Relaxed structures from a DFT study of an adlayer of atomic Cl on Si-terminated NbSi2(10-12)

They can include metastable forms and reference structures, such as a clean host or a free molecule. Learned potentials proposed many of the starting structures, and made any amorphous part.

A slab (Cl6Nb27Si60), relaxed in rev-vdW-DF2 with the first 45 atoms held:
93
Lattice="14.3393 0 0 -4.658 10.7008 0 0 0 22.5" pbc="T T F"
Si 10.837 1.617 6
Si 6.56 2.243 6.037
Si -0.275 5.184 6
Si 9.787 5.81 6.037
Si 2.952 8.751 6
Si -1.325 9.377 6.037
Si 13.782 0.504 6.487
Si 2.67 4.071 6.487
Si 5.897 7.638 6.487
Nb 8.364 0.541 6.881
Si 4.105 1.081 6.863
Nb 11.592 4.108 6.881
Si 7.332 4.648 6.863
Nb 0.479 7.674 6.881
Si 10.559 8.215 6.863
Nb 0.284 2.986 7.313
Nb 3.511 6.553 7.313
Nb 6.738 10.12 7.313
Nb 1.702 0.082 7.744
Nb 4.929 3.648 7.744
Nb 8.156 7.215 7.744
Si 9.119 3.031 7.763
Si -1.993 6.598 7.763
Si 1.234 10.165 7.763
Si 12.238 1.901 8.138
Si 1.126 5.468 8.138
Si 4.353 9.035 8.138
Si 6.803 2.023 8.588
Si 2.526 2.649 8.626
Si 10.03 5.59 8.588
Si 5.753 6.216 8.626
Si -1.082 9.157 8.588
Si 8.981 9.783 8.626
Si 9.748 0.911 9.076
Si -1.364 4.478 9.076
Si 1.863 8.045 9.076
Nb 4.331 0.947 9.47
Si 0.071 1.487 9.451
Nb 7.558 4.514 9.47
Si 3.298 5.054 9.451
Nb 10.785 8.081 9.47
Si 6.525 8.621 9.451
Nb 10.589 3.393 9.901
Nb -0.523 6.96 9.901
Nb 2.704 10.526 9.901
Nb 12.005 0.492 10.295
Si 5.092 3.434 10.322
Nb 0.898 4.078 10.331
Si 8.329 7.005 10.32
Nb 4.121 7.629 10.294
Si -2.789 10.555 10.324
Si 8.226 2.296 10.705
Si 11.435 5.88 10.709
Si 0.339 9.424 10.701
Si 2.713 2.407 11.213
Si 12.834 3.07 11.159
Si 5.928 5.989 11.235
Si 1.742 6.692 11.15
Si 4.947 10.205 11.151
Si 9.152 9.545 11.252
Si 5.727 1.337 11.724
Si 8.969 4.895 11.726
Si -2.182 8.452 11.728
Nb 0.271 1.367 11.996
Nb 3.516 4.971 11.997
Nb 6.738 8.529 11.995
Si -0.675 5.414 12.136
Si 10.483 1.865 12.162
Si 2.613 8.999 12.182
Nb 3.351 0.216 12.436
Nb 6.584 3.79 12.423
Nb 9.819 7.34 12.419
Si 12.229 0.192 12.946
Nb 7.98 0.831 12.862
Nb 11.215 4.419 12.883
Si 4.376 7.34 12.945
Nb 0.05 7.969 12.873
Si 1.141 3.608 12.972
Si 4.218 2.785 13.121
Si 7.454 6.342 13.118
Si -3.637 9.893 13.136
Si 1.517 5.828 13.415
Si 12.804 2.517 13.548
Si 8.891 3.125 13.48
Si -2.16 6.77 13.539
Si 4.98 9.695 13.546
Si 1.008 10.271 13.457
Cl 3.394 1.569 14.767
Cl 6.607 5.14 14.759
Cl 9.913 8.671 14.786
Cl 6.687 0.463 15.168
Cl 9.909 4.081 15.159
Cl 1.124 7.031 15.187

A slab (Cl6Nb27Si60), relaxed in rev-vdW-DF2 with the first 45 atoms held:
93
Lattice="14.3393 0 0 -4.658 10.7008 0 0 0 22.5" pbc="T T F"
Si 10.837 1.617 6
Si 6.56 2.243 6.037
Si -0.275 5.184 6
Si 9.787 5.81 6.037
Si 2.952 8.751 6
Si -1.325 9.377 6.037
Si 13.782 0.504 6.487
Si 2.67 4.071 6.487
Si 5.897 7.638 6.487
Nb 8.364 0.541 6.881
Si 4.105 1.081 6.863
Nb 11.592 4.108 6.881
Si 7.332 4.648 6.863
Nb 0.479 7.674 6.881
Si 10.559 8.215 6.863
Nb 0.284 2.986 7.313
Nb 3.511 6.553 7.313
Nb 6.738 10.12 7.313
Nb 1.702 0.082 7.744
Nb 4.929 3.648 7.744
Nb 8.156 7.215 7.744
Si 9.119 3.031 7.763
Si -1.993 6.598 7.763
Si 1.234 10.165 7.763
Si 12.238 1.901 8.138
Si 1.126 5.468 8.138
Si 4.353 9.035 8.138
Si 6.803 2.023 8.588
Si 2.526 2.649 8.626
Si 10.03 5.59 8.588
Si 5.753 6.216 8.626
Si -1.082 9.157 8.588
Si 8.981 9.783 8.626
Si 9.748 0.911 9.076
Si -1.364 4.478 9.076
Si 1.863 8.045 9.076
Nb 4.331 0.947 9.47
Si 0.071 1.487 9.451
Nb 7.558 4.514 9.47
Si 3.298 5.054 9.451
Nb 10.785 8.081 9.47
Si 6.525 8.621 9.451
Nb 10.589 3.393 9.901
Nb -0.523 6.96 9.901
Nb 2.704 10.526 9.901
Nb 12.008 0.494 10.292
Si 5.084 3.421 10.313
Nb 0.892 4.061 10.303
Si 8.323 7.004 10.323
Nb 4.125 7.639 10.297
Si -2.79 10.575 10.309
Si 8.216 2.303 10.699
Si 11.452 5.859 10.71
Si 0.345 9.427 10.711
Si 12.834 3.059 11.149
Si 4.948 10.203 11.145
Si 2.735 2.446 11.228
Si 5.919 5.988 11.238
Si 1.728 6.628 11.151
Si 9.149 9.561 11.255
Si 5.722 1.359 11.72
Si 8.939 4.893 11.74
Si -2.158 8.462 11.733
Nb 0.302 1.396 12.014
Nb 3.532 4.94 12.021
Nb 6.728 8.535 11.996
Si 10.463 1.855 12.173
Si -0.613 5.423 12.174
Si 2.562 8.995 12.202
Nb 3.359 0.232 12.387
Nb 6.557 3.789 12.412
Nb 9.809 7.353 12.429
Nb 7.982 0.812 12.822
Si 12.208 0.233 12.933
Si 1.178 3.796 12.95
Nb 11.193 4.393 12.867
Si 4.368 7.424 12.911
Nb 0.092 7.972 12.871
Si 7.432 6.347 13.122
Si -3.64 9.906 13.124
Si 4.127 2.65 13.228
Si 12.889 2.601 13.545
Si 8.871 3.106 13.482
Si 1.822 6.196 13.545
Si -2.212 6.684 13.477
Si 0.966 10.33 13.521
Si 5.11 9.791 13.726
Cl 6.563 5.143 14.744
Cl 9.817 8.695 14.751
Cl 6.775 0.48 15.165
Cl 9.897 4.063 15.151
Cl -1.195 7.628 15.161
Cl 5.466 9.429 15.784

A slab (Cl6Nb27Si60), relaxed in rev-vdW-DF2 with the first 45 atoms held:
93
Lattice="14.3393 0 0 -4.658 10.7008 0 0 0 22.5" pbc="T T F"
Si 10.837 1.617 6
Si 6.56 2.243 6.037
Si -0.275 5.184 6
Si 9.787 5.81 6.037
Si 2.952 8.751 6
Si -1.325 9.377 6.037
Si 13.782 0.504 6.487
Si 2.67 4.071 6.487
Si 5.897 7.638 6.487
Nb 8.364 0.541 6.881
Si 4.105 1.081 6.863
Nb 11.592 4.108 6.881
Si 7.332 4.648 6.863
Nb 0.479 7.674 6.881
Si 10.559 8.215 6.863
Nb 0.284 2.986 7.313
Nb 3.511 6.553 7.313
Nb 6.738 10.12 7.313
Nb 1.702 0.082 7.744
Nb 4.929 3.648 7.744
Nb 8.156 7.215 7.744
Si 9.119 3.031 7.763
Si -1.993 6.598 7.763
Si 1.234 10.165 7.763
Si 12.238 1.901 8.138
Si 1.126 5.468 8.138
Si 4.353 9.035 8.138
Si 6.803 2.023 8.588
Si 2.526 2.649 8.626
Si 10.03 5.59 8.588
Si 5.753 6.216 8.626
Si -1.082 9.157 8.588
Si 8.981 9.783 8.626
Si 9.748 0.911 9.076
Si -1.364 4.478 9.076
Si 1.863 8.045 9.076
Nb 4.331 0.947 9.47
Si 0.071 1.487 9.451
Nb 7.558 4.514 9.47
Si 3.298 5.054 9.451
Nb 10.785 8.081 9.47
Si 6.525 8.621 9.451
Nb 10.589 3.393 9.901
Nb -0.523 6.96 9.901
Nb 2.704 10.526 9.901
Nb 12.006 0.493 10.297
Si 5.093 3.435 10.323
Nb 0.895 4.065 10.299
Si 8.318 7.005 10.308
Nb 4.126 7.636 10.292
Si -2.796 10.559 10.312
Si 8.22 2.301 10.701
Si 11.453 5.86 10.711
Si 0.339 9.427 10.706
Si 1.714 6.633 11.149
Si 4.958 10.196 11.14
Si 2.694 2.423 11.241
Si 12.837 3.058 11.152
Si 9.182 9.578 11.225
Si 5.922 5.99 11.253
Si 5.724 1.326 11.743
Si 8.947 4.893 11.742
Si -2.169 8.493 11.71
Nb 0.301 1.371 12.026
Nb 3.506 4.966 12.003
Nb 6.75 8.53 12.008
Si 10.485 1.853 12.163
Si -0.657 5.445 12.202
Si 2.59 8.977 12.182
Nb 3.335 0.221 12.416
Nb 6.584 3.783 12.43
Nb 9.808 7.367 12.381
Nb 7.997 0.806 12.82
Si 12.249 0.238 12.941
Si 1.12 3.82 12.934
Nb 11.201 4.402 12.874
Si 4.389 7.425 12.911
Nb 0.073 7.971 12.867
Si 4.22 2.77 13.115
Si 7.463 6.344 13.128
Si -3.77 9.786 13.224
Si 12.906 2.614 13.545
Si 8.9 3.096 13.479
Si -2.284 6.754 13.516
Si 1.016 10.266 13.485
Si 1.818 6.219 13.55
Si 5.17 9.841 13.733
Cl 3.367 1.569 14.754
Cl 6.604 5.125 14.754
Cl 6.76 0.442 15.152
Cl 9.917 4.029 15.164
Cl -1.206 7.705 15.165
Cl 5.495 9.444 15.789

A slab (Cl8Nb27Si60), relaxed in rev-vdW-DF2 with the first 45 atoms held:
95
Lattice="14.3393 0 0 -4.658 10.7008 0 0 0 22.5" pbc="T T F"
Si 10.837 1.617 6
Si 6.56 2.243 6.037
Si -0.275 5.184 6
Si 9.787 5.81 6.037
Si 2.952 8.751 6
Si -1.325 9.377 6.037
Si 13.782 0.504 6.487
Si 2.67 4.071 6.487
Si 5.897 7.638 6.487
Nb 8.364 0.541 6.881
Si 4.105 1.081 6.863
Nb 11.592 4.108 6.881
Si 7.332 4.648 6.863
Nb 0.479 7.674 6.881
Si 10.559 8.215 6.863
Nb 0.284 2.986 7.313
Nb 3.511 6.553 7.313
Nb 6.738 10.12 7.313
Nb 1.702 0.082 7.744
Nb 4.929 3.648 7.744
Nb 8.156 7.215 7.744
Si 9.119 3.031 7.763
Si -1.993 6.598 7.763
Si 1.234 10.165 7.763
Si 12.238 1.901 8.138
Si 1.126 5.468 8.138
Si 4.353 9.035 8.138
Si 6.803 2.023 8.588
Si 2.526 2.649 8.626
Si 10.03 5.59 8.588
Si 5.753 6.216 8.626
Si -1.082 9.157 8.588
Si 8.981 9.783 8.626
Si 9.748 0.911 9.076
Si -1.364 4.478 9.076
Si 1.863 8.045 9.076
Nb 4.331 0.947 9.47
Si 0.071 1.487 9.451
Nb 7.558 4.514 9.47
Si 3.298 5.054 9.451
Nb 10.785 8.081 9.47
Si 6.525 8.621 9.451
Nb 10.589 3.393 9.901
Nb -0.523 6.96 9.901
Nb 2.704 10.526 9.901
Nb 12.012 0.501 10.287
Si 5.098 3.434 10.324
Nb 0.897 4.062 10.286
Si 8.32 7.001 10.325
Nb 4.128 7.637 10.289
Si -2.787 10.571 10.325
Si 8.222 2.3 10.7
Si 11.446 5.864 10.702
Si 0.341 9.424 10.708
Si 12.839 3.069 11.14
Si 1.719 6.625 11.136
Si 4.954 10.203 11.141
Si 2.695 2.421 11.246
Si 5.919 5.984 11.244
Si 9.146 9.553 11.243
Si 5.729 1.324 11.744
Si -2.167 8.458 11.736
Si 8.951 4.89 11.75
Nb 0.272 1.391 12
Nb 3.502 4.953 12.004
Nb 6.726 8.524 11.997
Si 10.469 1.844 12.166
Si -0.636 5.424 12.175
Si 2.602 8.981 12.181
Nb 3.355 0.219 12.437
Nb 6.586 3.782 12.436
Nb 9.805 7.353 12.433
Nb 8.001 0.813 12.823
Nb 11.224 4.372 12.827
Si 12.264 0.332 12.903
Si 1.123 3.853 12.915
Si 4.402 7.465 12.911
Nb 0.085 7.966 12.867
Si 4.231 2.767 13.123
Si 7.445 6.338 13.123
Si -3.67 9.908 13.128
Si 8.919 3.106 13.495
Si 1.957 6.357 13.549
Si -2.219 6.667 13.489
Si 1.036 10.26 13.493
Si -1.21 2.8 13.742
Si 5.324 10.017 13.743
Cl 3.389 1.571 14.765
Cl 6.626 5.133 14.767
Cl 9.808 8.712 14.755
Cl 6.782 0.433 15.161
Cl 10.007 3.971 15.161
Cl -1.195 7.626 15.156
Cl -0.878 2.356 15.785
Cl 5.642 9.567 15.786

A slab (Cl8Nb27Si60), relaxed in rev-vdW-DF2 with the first 45 atoms held:
95
Lattice="14.3393 0 0 -4.658 10.7008 0 0 0 22.5" pbc="T T F"
Si 10.837 1.617 6
Si 6.56 2.243 6.037
Si -0.275 5.184 6
Si 9.787 5.81 6.037
Si 2.952 8.751 6
Si -1.325 9.377 6.037
Si 13.782 0.504 6.487
Si 2.67 4.071 6.487
Si 5.897 7.638 6.487
Nb 8.364 0.541 6.881
Si 4.105 1.081 6.863
Nb 11.592 4.108 6.881
Si 7.332 4.648 6.863
Nb 0.479 7.674 6.881
Si 10.559 8.215 6.863
Nb 0.284 2.986 7.313
Nb 3.511 6.553 7.313
Nb 6.738 10.12 7.313
Nb 1.702 0.082 7.744
Nb 4.929 3.648 7.744
Nb 8.156 7.215 7.744
Si 9.119 3.031 7.763
Si -1.993 6.598 7.763
Si 1.234 10.165 7.763
Si 12.238 1.901 8.138
Si 1.126 5.468 8.138
Si 4.353 9.035 8.138
Si 6.803 2.023 8.588
Si 2.526 2.649 8.626
Si 10.03 5.59 8.588
Si 5.753 6.216 8.626
Si -1.082 9.157 8.588
Si 8.981 9.783 8.626
Si 9.748 0.911 9.076
Si -1.364 4.478 9.076
Si 1.863 8.045 9.076
Nb 4.331 0.947 9.47
Si 0.071 1.487 9.451
Nb 7.558 4.514 9.47
Si 3.298 5.054 9.451
Nb 10.785 8.081 9.47
Si 6.525 8.621 9.451
Nb 10.589 3.393 9.901
Nb -0.523 6.96 9.901
Nb 2.704 10.526 9.901
Nb 12.01 0.496 10.286
Si 5.091 3.434 10.328
Nb 0.9 4.08 10.324
Si 8.322 7.001 10.326
Nb 4.125 7.634 10.29
Si -2.787 10.558 10.33
Si 8.225 2.3 10.701
Si 11.429 5.886 10.705
Si 0.343 9.421 10.705
Si 12.838 3.069 11.145
Si 4.95 10.197 11.139
Si 2.709 2.415 11.233
Si 5.929 5.989 11.243
Si 1.742 6.703 11.155
Si 9.149 9.542 11.255
Si 5.731 1.335 11.736
Si 8.96 4.893 11.748
Si -2.192 8.45 11.739
Nb 0.258 1.367 12.002
Nb 3.516 4.972 12.002
Nb 6.732 8.528 11.992
Si 10.471 1.847 12.168
Si -0.664 5.405 12.161
Si 2.619 8.979 12.199
Nb 3.351 0.217 12.446
Nb 6.588 3.784 12.435
Nb 9.814 7.338 12.427
Nb 8.006 0.812 12.824
Nb 11.231 4.395 12.834
Si 12.236 0.284 12.902
Si 4.426 7.412 12.915
Nb 0.045 7.973 12.877
Si 1.074 3.658 12.953
Si 4.23 2.782 13.125
Si 7.445 6.346 13.13
Si -3.647 9.9 13.146
Si 1.569 5.882 13.436
Si 8.914 3.111 13.493
Si -2.157 6.745 13.543
Si 1.029 10.277 13.463
Si 12.935 2.622 13.736
Si 5.281 9.955 13.734
Cl 3.397 1.579 14.765
Cl 6.634 5.135 14.769
Cl 9.889 8.681 14.775
Cl 6.771 0.39 15.162
Cl 9.994 3.995 15.157
Cl 1.137 7.071 15.197
Cl 13.295 2.218 15.783
Cl 5.587 9.517 15.78

A slab (Cl8Nb27Si60), relaxed in rev-vdW-DF2 with the first 45 atoms held:
95
Lattice="14.3393 0 0 -4.658 10.7008 0 0 0 22.5" pbc="T T F"
Si 10.837 1.617 6
Si 6.56 2.243 6.037
Si -0.275 5.184 6
Si 9.787 5.81 6.037
Si 2.952 8.751 6
Si -1.325 9.377 6.037
Si 13.782 0.504 6.487
Si 2.67 4.071 6.487
Si 5.897 7.638 6.487
Nb 8.364 0.541 6.881
Si 4.105 1.081 6.863
Nb 11.592 4.108 6.881
Si 7.332 4.648 6.863
Nb 0.479 7.674 6.881
Si 10.559 8.215 6.863
Nb 0.284 2.986 7.313
Nb 3.511 6.553 7.313
Nb 6.738 10.12 7.313
Nb 1.702 0.082 7.744
Nb 4.929 3.648 7.744
Nb 8.156 7.215 7.744
Si 9.119 3.031 7.763
Si -1.993 6.598 7.763
Si 1.234 10.165 7.763
Si 12.238 1.901 8.138
Si 1.126 5.468 8.138
Si 4.353 9.035 8.138
Si 6.803 2.023 8.588
Si 2.526 2.649 8.626
Si 10.03 5.59 8.588
Si 5.753 6.216 8.626
Si -1.082 9.157 8.588
Si 8.981 9.783 8.626
Si 9.748 0.911 9.076
Si -1.364 4.478 9.076
Si 1.863 8.045 9.076
Nb 4.331 0.947 9.47
Si 0.071 1.487 9.451
Nb 7.558 4.514 9.47
Si 3.298 5.054 9.451
Nb 10.785 8.081 9.47
Si 6.525 8.621 9.451
Nb 10.589 3.393 9.901
Nb -0.523 6.96 9.901
Nb 2.704 10.526 9.901
Nb 12.012 0.499 10.287
Si 5.082 3.422 10.322
Nb 0.898 4.066 10.295
Si 8.32 7.001 10.332
Nb 4.128 7.636 10.292
Si -2.797 10.572 10.316
Si 8.218 2.298 10.702
Si 11.449 5.864 10.703
Si 0.338 9.43 10.705
Si 12.841 3.061 11.144
Si 1.733 6.626 11.15
Si 4.948 10.204 11.145
Si 2.717 2.44 11.239
Si 5.916 5.981 11.244
Si 9.147 9.553 11.26
Si 5.716 1.346 11.727
Si 8.937 4.885 11.758
Si -2.171 8.453 11.764
Nb 0.286 1.385 12.01
Nb 3.515 4.931 12.028
Nb 6.718 8.525 12.003
Si 10.461 1.846 12.177
Si -0.641 5.416 12.16
Si 2.547 9.002 12.2
Nb 3.354 0.221 12.393
Nb 6.552 3.778 12.432
Nb 9.807 7.342 12.449
Nb 7.983 0.812 12.827
Nb 11.221 4.374 12.823
Nb 0.112 7.947 12.831
Si 12.271 0.342 12.907
Si 1.172 3.924 12.922
Si 4.37 7.504 12.904
Si 7.43 6.338 13.127
Si -3.655 9.91 13.139
Si 4.112 2.633 13.229
Si 8.897 3.104 13.5
Si -2.193 6.662 13.501
Si 0.958 10.302 13.536
Si 2.12 6.489 13.748
Si 5.309 10.024 13.744
Si -1.087 2.937 13.754
Cl 6.563 5.138 14.748
Cl 9.836 8.687 14.763
Cl 6.786 0.451 15.164
Cl 9.998 3.977 15.154
Cl -1.097 7.52 15.165
Cl -0.808 2.459 15.79
Cl 2.449 6.032 15.782
Cl 5.636 9.567 15.779

A slab (Cl8Nb27Si60), relaxed in rev-vdW-DF2 with the first 45 atoms held:
95
Lattice="14.3393 0 0 -4.658 10.7008 0 0 0 22.5" pbc="T T F"
Si 10.837 1.617 6
Si 6.56 2.243 6.037
Si -0.275 5.184 6
Si 9.787 5.81 6.037
Si 2.952 8.751 6
Si -1.325 9.377 6.037
Si 13.782 0.504 6.487
Si 2.67 4.071 6.487
Si 5.897 7.638 6.487
Nb 8.364 0.541 6.881
Si 4.105 1.081 6.863
Nb 11.592 4.108 6.881
Si 7.332 4.648 6.863
Nb 0.479 7.674 6.881
Si 10.559 8.215 6.863
Nb 0.284 2.986 7.313
Nb 3.511 6.553 7.313
Nb 6.738 10.12 7.313
Nb 1.702 0.082 7.744
Nb 4.929 3.648 7.744
Nb 8.156 7.215 7.744
Si 9.119 3.031 7.763
Si -1.993 6.598 7.763
Si 1.234 10.165 7.763
Si 12.238 1.901 8.138
Si 1.126 5.468 8.138
Si 4.353 9.035 8.138
Si 6.803 2.023 8.588
Si 2.526 2.649 8.626
Si 10.03 5.59 8.588
Si 5.753 6.216 8.626
Si -1.082 9.157 8.588
Si 8.981 9.783 8.626
Si 9.748 0.911 9.076
Si -1.364 4.478 9.076
Si 1.863 8.045 9.076
Nb 4.331 0.947 9.47
Si 0.071 1.487 9.451
Nb 7.558 4.514 9.47
Si 3.298 5.054 9.451
Nb 10.785 8.081 9.47
Si 6.525 8.621 9.451
Nb 10.589 3.393 9.901
Nb -0.523 6.96 9.901
Nb 2.704 10.526 9.901
Nb 12.009 0.504 10.29
Si 5.1 3.437 10.334
Nb 0.904 4.067 10.284
Si 8.325 6.993 10.341
Nb 4.13 7.634 10.29
Si -2.795 10.568 10.335
Si 8.215 2.308 10.699
Si 11.446 5.857 10.703
Si 0.338 9.432 10.703
Si 1.727 6.638 11.145
Si 4.947 10.206 11.146
Si 12.842 3.078 11.156
Si 2.693 2.42 11.254
Si 5.918 5.977 11.267
Si 9.145 9.545 11.252
Si 5.726 1.323 11.749
Si 8.929 4.864 11.766
Si -2.168 8.45 11.76
Nb 0.267 1.395 12.006
Nb 3.495 4.953 12.001
Nb 6.721 8.521 12.006
Si 10.426 1.852 12.133
Si -0.637 5.419 12.183
Si 2.591 8.989 12.174
Nb 3.359 0.213 12.442
Nb 6.605 3.762 12.441
Nb 9.81 7.335 12.469
Nb 8.009 0.853 12.83
Nb 11.212 4.38 12.806
Nb 0.115 7.949 12.828
Si 12.249 0.377 12.902
Si 1.141 3.888 12.906
Si 4.385 7.476 12.913
Si 4.225 2.775 13.134
Si 7.455 6.328 13.141
Si -3.667 9.912 13.129
Si -2.195 6.664 13.517
Si 1.041 10.245 13.499
Si 9.058 3.172 13.638
Si 2.093 6.447 13.742
Si 5.336 10.073 13.747
Si 13.101 2.832 13.794
Cl 3.384 1.567 14.762
Cl 6.662 5.106 14.777
Cl 9.828 8.725 14.765
Cl 6.772 0.443 15.155
Cl -1.088 7.553 15.164
Cl -0.746 2.338 15.791
Cl 2.408 5.988 15.778
Cl 5.661 9.584 15.775

A slab (Cl10Nb27Si60), relaxed in rev-vdW-DF2 with the first 45 atoms held:
97
Lattice="14.3393 0 0 -4.658 10.7008 0 0 0 22.5" pbc="T T F"
Si 10.837 1.617 6
Si 6.56 2.243 6.037
Si -0.275 5.184 6
Si 9.787 5.81 6.037
Si 2.952 8.751 6
Si -1.325 9.377 6.037
Si 13.782 0.504 6.487
Si 2.67 4.071 6.487
Si 5.897 7.638 6.487
Nb 8.364 0.541 6.881
Si 4.105 1.081 6.863
Nb 11.592 4.108 6.881
Si 7.332 4.648 6.863
Nb 0.479 7.674 6.881
Si 10.559 8.215 6.863
Nb 0.284 2.986 7.313
Nb 3.511 6.553 7.313
Nb 6.738 10.12 7.313
Nb 1.702 0.082 7.744
Nb 4.929 3.648 7.744
Nb 8.156 7.215 7.744
Si 9.119 3.031 7.763
Si -1.993 6.598 7.763
Si 1.234 10.165 7.763
Si 12.238 1.901 8.138
Si 1.126 5.468 8.138
Si 4.353 9.035 8.138
Si 6.803 2.023 8.588
Si 2.526 2.649 8.626
Si 10.03 5.59 8.588
Si 5.753 6.216 8.626
Si -1.082 9.157 8.588
Si 8.981 9.783 8.626
Si 9.748 0.911 9.076
Si -1.364 4.478 9.076
Si 1.863 8.045 9.076
Nb 4.331 0.947 9.47
Si 0.071 1.487 9.451
Nb 7.558 4.514 9.47
Si 3.298 5.054 9.451
Nb 10.785 8.081 9.47
Si 6.525 8.621 9.451
Nb 10.589 3.393 9.901
Nb -0.523 6.96 9.901
Nb 2.704 10.526 9.901
Nb 12.009 0.494 10.277
Si 5.08 3.425 10.325
Nb 0.9 4.074 10.334
Si 8.324 7.004 10.325
Nb 4.129 7.63 10.289
Si -2.804 10.581 10.35
Si 8.207 2.301 10.701
Si 11.396 5.872 10.687
Si 0.336 9.415 10.713
Si 1.75 6.676 11.13
Si 4.957 10.2 11.134
Si 12.845 3.076 11.192
Si 5.959 5.99 11.213
Si 9.171 9.57 11.239
Si 2.689 2.422 11.258
Si 5.733 1.322 11.747
Si 8.934 4.901 11.744
Si -2.151 8.459 11.767
Nb 0.241 1.391 12.038
Nb 3.563 4.99 11.969
Si -0.801 5.408 12.032
Nb 6.73 8.521 11.994
Si 2.596 8.988 12.114
Si 10.424 1.825 12.153
Nb 3.386 0.193 12.441
Nb 6.575 3.789 12.424
Nb 9.807 7.363 12.436
Nb 7.999 0.792 12.827
Nb 11.167 4.375 12.819
Si 12.208 0.183 12.872
Si 4.427 7.503 12.882
Nb 0.152 7.882 12.857
Si 1.266 4.759 12.981
Si 4.234 2.777 13.11
Si 7.438 6.348 13.138
Si -3.644 9.918 13.146
Si 8.857 3.111 13.489
Si -2.221 6.651 13.508
Si 1.046 10.203 13.486
Si 12.47 2.351 13.811
Si 5.22 9.91 13.755
Si 2.358 6.762 13.91
Cl 0.724 2.934 14.201
Cl 3.559 1.525 14.783
Cl 6.545 5.162 14.751
Cl 9.861 8.697 14.772
Cl 9.877 4.091 15.134
Cl 6.807 0.343 15.164
Cl -1.065 7.456 15.162
Cl 5.551 9.419 15.779
Cl 12.443 1.793 15.853
Cl 2.72 6.376 15.944

A slab (Cl10Nb27Si60), relaxed in rev-vdW-DF2 with the first 45 atoms held:
97
Lattice="14.3393 0 0 -4.658 10.7008 0 0 0 22.5" pbc="T T F"
Si 10.837 1.617 6
Si 6.56 2.243 6.037
Si -0.275 5.184 6
Si 9.787 5.81 6.037
Si 2.952 8.751 6
Si -1.325 9.377 6.037
Si 13.782 0.504 6.487
Si 2.67 4.071 6.487
Si 5.897 7.638 6.487
Nb 8.364 0.541 6.881
Si 4.105 1.081 6.863
Nb 11.592 4.108 6.881
Si 7.332 4.648 6.863
Nb 0.479 7.674 6.881
Si 10.559 8.215 6.863
Nb 0.284 2.986 7.313
Nb 3.511 6.553 7.313
Nb 6.738 10.12 7.313
Nb 1.702 0.082 7.744
Nb 4.929 3.648 7.744
Nb 8.156 7.215 7.744
Si 9.119 3.031 7.763
Si -1.993 6.598 7.763
Si 1.234 10.165 7.763
Si 12.238 1.901 8.138
Si 1.126 5.468 8.138
Si 4.353 9.035 8.138
Si 6.803 2.023 8.588
Si 2.526 2.649 8.626
Si 10.03 5.59 8.588
Si 5.753 6.216 8.626
Si -1.082 9.157 8.588
Si 8.981 9.783 8.626
Si 9.748 0.911 9.076
Si -1.364 4.478 9.076
Si 1.863 8.045 9.076
Nb 4.331 0.947 9.47
Si 0.071 1.487 9.451
Nb 7.558 4.514 9.47
Si 3.298 5.054 9.451
Nb 10.785 8.081 9.47
Si 6.525 8.621 9.451
Nb 10.589 3.393 9.901
Nb -0.523 6.96 9.901
Nb 2.704 10.526 9.901
Nb 12.003 0.502 10.288
Si 5.081 3.429 10.329
Nb 0.905 4.066 10.309
Si 8.307 6.988 10.319
Nb 4.125 7.634 10.284
Si -2.782 10.597 10.321
Si 8.221 2.291 10.693
Si 11.446 5.854 10.688
Si 0.347 9.428 10.7
Si 12.85 3.037 11.144
Si 1.725 6.636 11.148
Si 4.942 10.2 11.144
Si 2.747 2.46 11.241
Si 5.917 5.986 11.234
Si 9.081 9.513 11.195
Si 8.945 4.879 11.742
Si -2.131 8.405 11.72
Si 5.713 1.323 11.753
Nb 3.511 4.953 12.004
Nb 6.708 8.513 11.999
Nb 0.312 1.384 12.094
Si -0.678 5.436 12.129
Si 10.465 1.841 12.173
Si 2.547 9.001 12.194
Nb 3.289 0.219 12.441
Nb 6.587 3.786 12.396
Nb 9.802 7.309 12.407
Nb 7.979 0.809 12.826
Nb 11.219 4.375 12.812
Nb 0.11 7.95 12.829
Si 12.278 0.35 12.925
Si 1.141 4.056 12.945
Si 4.375 7.488 12.894
Si -3.71 9.752 12.98
Si 7.441 6.328 13.121
Si 4.276 2.754 13.262
Si 8.906 3.1 13.49
Si -2.207 6.661 13.506
Si 0.946 10.29 13.543
Si 5.345 10.051 13.738
Si -1.056 3.064 13.77
Si 2.127 6.512 13.765
Cl 1.748 1.153 14.303
Cl 6.608 5.136 14.738
Cl 9.867 8.726 14.738
Cl 9.999 3.974 15.144
Cl 6.824 0.389 15.152
Cl -1.11 7.53 15.16
Cl 4.272 2.762 15.375
Cl -0.858 2.664 15.829
Cl 2.451 6.125 15.808
Cl 5.63 9.576 15.775
